Relaxed structures: I4/mmm Ba2ZnN2(101) on P-6m2 InSe(0001)

2 cells of Ba2ZnN2(101) on 4 of InSe(0001), with [010] along [11-20]; the film is strained by +2.8% and −2.9% in the plane and −0.4% along its normal. The learned potential PET-MAD placed the film on the substrate, for up to three pairs of terminations. DFT then relaxed up to 6 Å on each side of the interface, with the rest of the substrate held and the rest of the film rigid, and the same atoms of each slab alone.

The interface (24 Ba, 32 In, 24 N, 32 Se and 12 Zn atoms), relaxed in r2SCAN+rVV10:
124
Lattice="4.026 0 0 0 13.9464 0 0 0 69.12" pbc="T T F"
Se 0.005 0.007 6.695
Se 2.018 3.493 6.695
Se 0.005 6.98 6.695
Se 2.018 10.467 6.695
In 0.005 2.331 7.966
In 2.018 5.817 7.966
In 0.005 9.304 7.966
In 2.018 12.79 7.966
In 0 2.324 10.756
In 2.013 5.811 10.756
In 0 9.298 10.756
In 2.013 12.784 10.756
Se 0 0 12.023
Se 2.013 3.487 12.023
Se 0 6.973 12.023
Se 2.013 10.46 12.023
Se 2.013 1.162 15.145
Se 0 4.649 15.145
Se 2.013 8.135 15.145
Se 0 11.622 15.145
In 0 0 16.413
In 2.013 3.487 16.413
In 0 6.973 16.413
In 2.013 10.46 16.413
In 0 0 19.201
In 2.013 3.487 19.201
In 0 6.973 19.201
In 2.013 10.46 19.201
Se 2.013 1.162 20.469
Se 0 4.649 20.469
Se 2.013 8.135 20.469
Se 0 11.622 20.469
Se 0 0 23.591
Se 2.013 3.487 23.591
Se 0 6.973 23.591
Se 2.013 10.46 23.591
In 0 2.324 24.858
In 2.013 5.811 24.858
In 0 9.298 24.858
In 2.013 12.784 24.858
In 0 2.324 27.646
In 2.013 5.811 27.646
In 0 9.298 27.646
In 2.013 12.784 27.646
Se 0 0 28.914
Se 2.013 3.487 28.914
Se 0 6.973 28.914
Se 2.013 10.46 28.914
Se 2.013 1.162 32.036
Se 0 4.649 32.036
Se 2.013 8.135 32.036
Se 0 11.622 32.036
In 2.013 3.486 33.275
In 0 6.979 33.279
In 2.011 10.464 33.331
In 0 13.937 33.274
In 0.016 13.916 36.047
In 2.031 3.493 36.052
In 0.016 6.98 36.063
In 2.046 10.445 36.17
Se 2.027 1.169 37.308
Se 0.017 4.636 37.344
Se 2.028 8.077 37.441
Se 0.031 11.668 37.477
Ba 0.052 6.498 40.247
Ba 2.071 13.378 40.253
N 2.07 1.853 41.408
Zn 2.068 3.659 41.423
N 0.055 8.839 41.434
Zn 0.058 10.637 41.461
N 2.066 5.488 41.796
N 0.059 12.463 41.823
Ba 0.057 1.046 42.922
Ba 2.068 8.015 42.941
Ba 0.056 4.893 44.015
Ba 2.072 11.87 44.031
N 2.069 0.415 45.011
N 0.055 7.387 45.01
Zn 2.069 2.19 45.444
Zn 0.056 9.163 45.444
N 2.071 3.922 46.01
N 0.058 10.895 46.01
Ba 2.071 6.51 46.805
Ba 0.058 13.484 46.805
Ba 0.056 3.542 48.016
Ba 2.069 10.515 48.016
N 0.054 6.132 48.802
N 2.067 13.105 48.802
Zn 2.069 0.887 49.377
Zn 0.056 7.86 49.377
N 2.071 2.619 49.943
N 0.058 9.592 49.943
Ba 2.071 5.207 50.739
Ba 0.058 12.181 50.739
Ba 0.056 2.239 51.949
Ba 2.069 9.212 51.949
N 0.054 4.829 52.735
N 2.067 11.802 52.735
Zn 0.056 6.557 53.311
Zn 2.069 13.53 53.311
N 2.071 1.316 53.877
N 0.058 8.289 53.877
Ba 2.071 3.904 54.672
Ba 0.058 10.878 54.672
Ba 0.056 0.936 55.882
Ba 2.069 7.909 55.882
N 0.054 3.526 56.669
N 2.067 10.499 56.669
Zn 0.056 5.254 57.244
Zn 2.069 12.227 57.244
N 2.069 0.06 57.688
N 0.056 7.033 57.688
Ba 2.074 2.499 58.635
Ba 0.061 9.472 58.635
Ba 2.07 6.319 59.733
Ba 0.057 13.292 59.733
N 0.054 1.887 60.954
N 2.067 8.86 60.954
Zn 0.058 3.724 61.272
N 0.058 5.528 61.284
Zn 2.071 10.698 61.272
N 2.07 12.502 61.284
Ba 2.072 0.875 62.416
Ba 0.059 7.848 62.416

The strained slab of I4/mmm Ba2ZnN2(101) alone (24 Ba, 24 N and 12 Zn atoms), relaxed in r2SCAN+rVV10:
60
Lattice="4.026 0 0 0 13.9464 0 0 0 35.84" pbc="T T F"
Ba 0.057 6.472 6.863
Ba 2.07 13.444 6.864
N 2.07 1.837 7.936
N 0.057 8.809 7.935
Zn 2.07 3.642 7.981
Zn 0.057 10.615 7.981
N 2.069 5.489 8.317
N 0.056 12.462 8.316
Ba 0.057 1.054 9.522
Ba 2.071 8.026 9.523
Ba 0.062 4.863 10.623
Ba 2.074 11.836 10.623
N 2.07 0.358 11.554
N 0.057 7.331 11.553
Zn 2.07 2.128 12.022
Zn 0.057 9.102 12.022
N 2.073 3.861 12.588
N 0.06 10.834 12.588
Ba 2.073 6.449 13.383
Ba 0.06 13.422 13.383
Ba 0.058 3.481 14.594
Ba 2.071 10.454 14.594
N 0.056 6.071 15.38
N 2.069 13.044 15.38
Zn 2.07 0.825 15.956
Zn 0.057 7.799 15.956
N 2.073 2.558 16.521
N 0.06 9.531 16.521
Ba 2.073 5.146 17.317
Ba 0.06 12.119 17.317
Ba 0.058 2.178 18.527
Ba 2.071 9.151 18.527
N 0.056 4.768 19.313
N 2.069 11.741 19.313
Zn 0.057 6.496 19.889
Zn 2.07 13.469 19.889
N 2.073 1.255 20.455
N 0.06 8.228 20.455
Ba 2.073 3.843 21.25
Ba 0.06 10.816 21.25
Ba 0.058 0.875 22.46
Ba 2.071 7.848 22.46
N 0.056 3.465 23.247
N 2.069 10.438 23.247
Zn 0.057 5.193 23.822
Zn 2.07 12.166 23.822
N 2.071 -0.001 24.266
N 0.058 6.972 24.266
Ba 2.075 2.438 25.213
Ba 0.062 9.411 25.213
Ba 2.072 6.258 26.311
Ba 0.059 13.231 26.311
N 0.056 1.825 27.532
N 2.068 8.798 27.532
Zn 0.06 3.663 27.85
Zn 2.072 10.636 27.85
N 0.059 5.467 27.862
N 2.072 12.44 27.862
Ba 2.074 0.814 28.994
Ba 0.061 7.787 28.994
